Relaxed structures: Pm-3m TlBr(110) on I-42d CuGaSe2(101)

3 cells of TlBr(110) on 2 of CuGaSe2(101), with [1-10] along [010]; the film is strained by +4.4% and +0.1% in the plane and −1.6% along its normal. The learned potential PET-MAD placed the film on the substrate, for up to three pairs of terminations. DFT then relaxed up to 6 Å on each side of the interface, with the rest of the substrate held and the rest of the film rigid, and the same atoms of each slab alone.

The interface (21 Br, 20 Cu, 20 Ga, 40 Se and 21 Tl atoms), relaxed in r2SCAN+rVV10:
122
Lattice="5.5943 0 0 0 12.3769 0 0 0 57.6" pbc="T T F"
Se 4.212 5.305 7.289
Se 1.415 11.493 7.289
Se 1.314 2.914 8.3
Se 4.111 9.103 8.3
Ga 2.404 0.838 8.477
Ga 5.201 7.027 8.477
Ga 2.785 4.657 9.074
Ga 5.582 10.845 9.074
Se 4.281 0.423 9.853
Se 1.484 6.612 9.853
Cu 0.112 2.336 10.293
Cu 2.91 8.524 10.293
Se 4.198 4.105 10.99
Se 1.401 10.294 10.99
Cu 5.562 5.978 11.606
Cu 2.765 12.167 11.606
Se 1.393 1.666 12.225
Se 4.191 7.855 12.225
Ga 2.797 3.527 12.866
Ga 0 9.715 12.866
Se 1.377 5.39 13.489
Se 4.174 11.579 13.489
Ga 0 1.065 14.113
Ga 2.797 7.253 14.113
Se 4.196 2.938 14.756
Se 1.399 9.126 14.756
Cu 0 4.791 15.361
Cu 2.797 10.98 15.361
Se 1.42 0.466 15.984
Se 4.217 6.654 15.984
Cu 2.797 2.329 16.608
Cu 0 8.518 16.608
Se 1.399 4.183 17.213
Se 4.196 10.371 17.213
Ga 2.797 6.055 17.856
Ga 0 12.244 17.856
Se 4.174 1.73 18.48
Se 1.377 7.919 18.48
Ga 0 3.593 19.103
Ga 2.797 9.782 19.103
Se 4.196 5.466 19.746
Se 1.399 11.655 19.746
Cu 2.797 1.131 20.351
Cu 0 7.32 20.351
Se 1.42 2.994 20.975
Se 4.217 9.183 20.975
Cu 2.797 4.858 21.598
Cu 0 11.046 21.598
Se 4.196 0.523 22.203
Se 1.399 6.711 22.203
Ga 0 2.396 22.846
Ga 2.797 8.584 22.846
Se 4.174 4.259 23.47
Se 1.377 10.447 23.47
Ga 0 6.122 24.094
Ga 2.797 12.31 24.094
Se 1.399 1.806 24.737
Se 4.196 7.995 24.737
Cu 2.797 3.66 25.341
Cu 0 9.848 25.341
Se 1.42 5.523 25.965
Se 4.217 11.711 25.965
Cu 0.006 1.188 26.59
Cu 2.791 7.385 26.589
Se 4.224 3.066 27.16
Se 1.402 9.259 27.167
Ga 2.806 11.101 27.846
Ga 0.013 4.917 27.858
Se 1.446 0.635 28.421
Se 4.21 6.817 28.431
Ga 2.896 2.489 29.084
Ga 0.058 8.685 29.096
Se 1.414 4.303 29.771
Se 4.214 10.573 29.773
Cu 2.459 6.419 29.891
Cu 5.341 0.315 29.952
Se 1.192 8.002 31.023
Se 3.953 1.789 31.087
Cu 0.355 2.905 31.35
Cu 2.559 9.884 31.273
Br 1.736 10.877 33.333
Tl 4.545 8.42 33.376
Br 1.435 2.607 33.51
Tl 4.224 4.442 33.47
Tl 4.487 0.238 33.729
Br 1.622 6.475 33.922
Br 4.298 2.424 36.24
Tl 1.651 8.565 36.343
Br 4.418 10.632 36.307
Tl 1.604 0.379 36.392
Tl 1.512 4.525 36.378
Br 4.398 6.559 36.418
Tl 4.387 0.361 39.084
Br 1.589 2.424 39.084
Tl 4.387 4.487 39.084
Br 1.589 6.55 39.084
Tl 4.387 8.613 39.084
Br 1.589 10.676 39.084
Tl 1.589 0.361 41.834
Br 4.387 2.424 41.834
Tl 1.589 4.487 41.834
Br 4.387 6.55 41.834
Tl 1.589 8.613 41.834
Br 4.387 10.676 41.834
Tl 4.387 0.361 44.584
Br 1.589 2.424 44.584
Tl 4.387 4.487 44.584
Br 1.589 6.55 44.584
Tl 4.387 8.613 44.584
Br 1.589 10.676 44.584
Tl 1.593 0.359 47.422
Br 4.383 2.427 47.422
Tl 1.593 4.485 47.422
Br 4.383 6.553 47.422
Tl 1.593 8.611 47.422
Br 4.383 10.678 47.422
Tl 4.399 0.347 50.108
Br 1.575 2.431 50.134
Tl 4.399 4.473 50.108
Br 1.575 6.557 50.134
Tl 4.399 8.598 50.108
Br 1.575 10.682 50.134

The strained slab of Pm-3m TlBr(110) alone (21 Br and 21 Tl atoms), relaxed in r2SCAN+rVV10:
42
Lattice="5.5943 0 0 0 12.3769 0 0 0 30.24" pbc="T T F"
Tl 4.468 0.397 6.925
Br 1.524 2.454 6.886
Tl 4.448 4.522 6.927
Br 1.524 6.576 6.888
Tl 4.454 8.646 6.927
Br 1.524 10.703 6.887
Tl 1.611 0.357 9.567
Br 4.364 2.45 9.571
Tl 1.602 4.482 9.569
Br 4.364 6.575 9.572
Tl 1.606 8.607 9.568
Br 4.366 10.701 9.571
Tl 4.379 0.387 12.374
Br 1.581 2.45 12.374
Tl 4.379 4.512 12.374
Br 1.581 6.575 12.374
Tl 4.379 8.638 12.374
Br 1.581 10.701 12.374
Tl 1.581 0.387 15.124
Br 4.379 2.45 15.124
Tl 1.581 4.512 15.124
Br 4.379 6.575 15.124
Tl 1.581 8.638 15.124
Br 4.379 10.701 15.124
Tl 4.379 0.387 17.874
Br 1.581 2.45 17.874
Tl 4.379 4.512 17.874
Br 1.581 6.575 17.874
Tl 4.379 8.638 17.874
Br 1.581 10.701 17.874
Tl 1.586 0.385 20.713
Br 4.375 2.453 20.713
Tl 1.586 4.51 20.713
Br 4.375 6.578 20.713
Tl 1.586 8.636 20.713
Br 4.375 10.704 20.713
Tl 4.391 0.372 23.399
Br 1.567 2.456 23.425
Tl 4.391 4.498 23.399
Br 1.567 6.582 23.425
Tl 4.391 8.624 23.399
Br 1.567 10.707 23.425

The interface (21 Br, 20 Cu, 20 Ga, 40 Se and 21 Tl atoms), relaxed in r2SCAN+rVV10:
122
Lattice="5.5943 0 0 0 12.3769 0 0 0 57.6" pbc="T T F"
Se 3.815 1.667 7.095
Se 1.018 7.855 7.095
Cu 5.514 0.382 7.785
Cu 2.717 6.571 7.785
Cu 5.272 2.949 8.38
Cu 2.475 9.137 8.38
Se 4.3 5.226 8.678
Se 1.503 11.415 8.678
Ga 2.882 1.01 9.186
Ga 0.085 7.199 9.186
Se 1.42 2.841 9.931
Se 4.217 9.029 9.931
Ga 2.802 4.752 10.528
Ga 0.004 10.941 10.528
Se 4.192 0.419 11.166
Se 1.395 6.607 11.166
Cu 5.589 2.265 11.77
Cu 2.792 8.454 11.77
Se 4.217 4.126 12.393
Se 1.42 10.314 12.393
Cu 0 5.989 13.017
Cu 2.797 12.177 13.017
Se 1.399 1.654 13.622
Se 4.196 7.842 13.622
Ga 2.797 3.527 14.265
Ga 0 9.715 14.265
Se 1.377 5.39 14.888
Se 4.174 11.579 14.888
Ga 0 1.065 15.512
Ga 2.797 7.253 15.512
Se 4.196 2.938 16.155
Se 1.399 9.126 16.155
Cu 0 4.791 16.76
Cu 2.797 10.98 16.76
Se 1.42 0.466 17.384
Se 4.217 6.654 17.384
Cu 2.797 2.329 18.007
Cu 0 8.518 18.007
Se 1.399 4.183 18.612
Se 4.196 10.371 18.612
Ga 2.797 6.055 19.255
Ga 0 12.244 19.255
Se 4.174 1.73 19.879
Se 1.377 7.919 19.879
Ga 0 3.593 20.502
Ga 2.797 9.782 20.502
Se 4.196 5.466 21.146
Se 1.399 11.655 21.146
Cu 2.797 1.131 21.75
Cu 0 7.32 21.75
Se 1.42 2.994 22.374
Se 4.217 9.183 22.374
Cu 2.797 4.858 22.997
Cu 0 11.046 22.997
Se 4.196 0.523 23.602
Se 1.399 6.711 23.602
Ga 0 2.396 24.245
Ga 2.797 8.584 24.245
Se 4.174 4.259 24.869
Se 1.377 10.447 24.869
Ga 0 6.122 25.493
Ga 2.797 12.31 25.493
Se 1.389 1.787 26.149
Se 4.204 7.999 26.14
Cu 2.793 3.641 26.764
Cu 0 9.867 26.76
Se 1.417 5.535 27.333
Se 4.207 11.726 27.389
Cu 2.841 7.356 28.009
Cu 0.124 1.117 28.107
Se 4.298 3.038 28.527
Se 1.434 9.22 28.574
Ga 5.543 5.077 29.206
Ga 2.814 11.094 29.286
Ga 2.355 2.606 29.793
Se 4.07 6.786 29.97
Se 1.357 0.509 30.082
Ga 5.533 8.651 30.375
Se 1.401 4.384 30.954
Se 4.323 10.593 31.079
Br 1.049 7.787 32.399
Tl 4.482 4.721 33.365
Tl 4.325 0.664 33.63
Tl 3.754 9.101 33.743
Br 1.397 11.281 33.899
Br 1.527 2.858 34.013
Br 4.324 6.732 36.142
Tl 1.482 0.841 36.491
Br 4.294 2.742 36.521
Tl 1.292 9.196 36.452
Br 4.22 11.023 36.52
Tl 1.516 4.793 36.563
Tl 4.245 0.744 39.211
Br 1.448 2.806 39.211
Tl 4.245 4.869 39.211
Br 1.448 6.932 39.211
Tl 4.245 8.995 39.211
Br 1.448 11.058 39.211
Tl 1.448 0.744 41.961
Br 4.245 2.806 41.961
Tl 1.448 4.869 41.961
Br 4.245 6.932 41.961
Tl 1.448 8.995 41.961
Br 4.245 11.058 41.961
Tl 4.245 0.744 44.711
Br 1.448 2.806 44.711
Tl 4.245 4.869 44.711
Br 1.448 6.932 44.711
Tl 4.245 8.995 44.711
Br 1.448 11.058 44.711
Tl 1.452 0.741 47.55
Br 4.242 2.809 47.55
Tl 1.452 4.867 47.55
Br 4.242 6.935 47.55
Tl 1.452 8.993 47.55
Br 4.242 11.06 47.55
Tl 4.258 0.729 50.236
Tl 4.258 4.855 50.236
Tl 4.258 8.98 50.236
Br 1.434 2.813 50.262
Br 1.434 6.939 50.262
Br 1.434 11.064 50.262
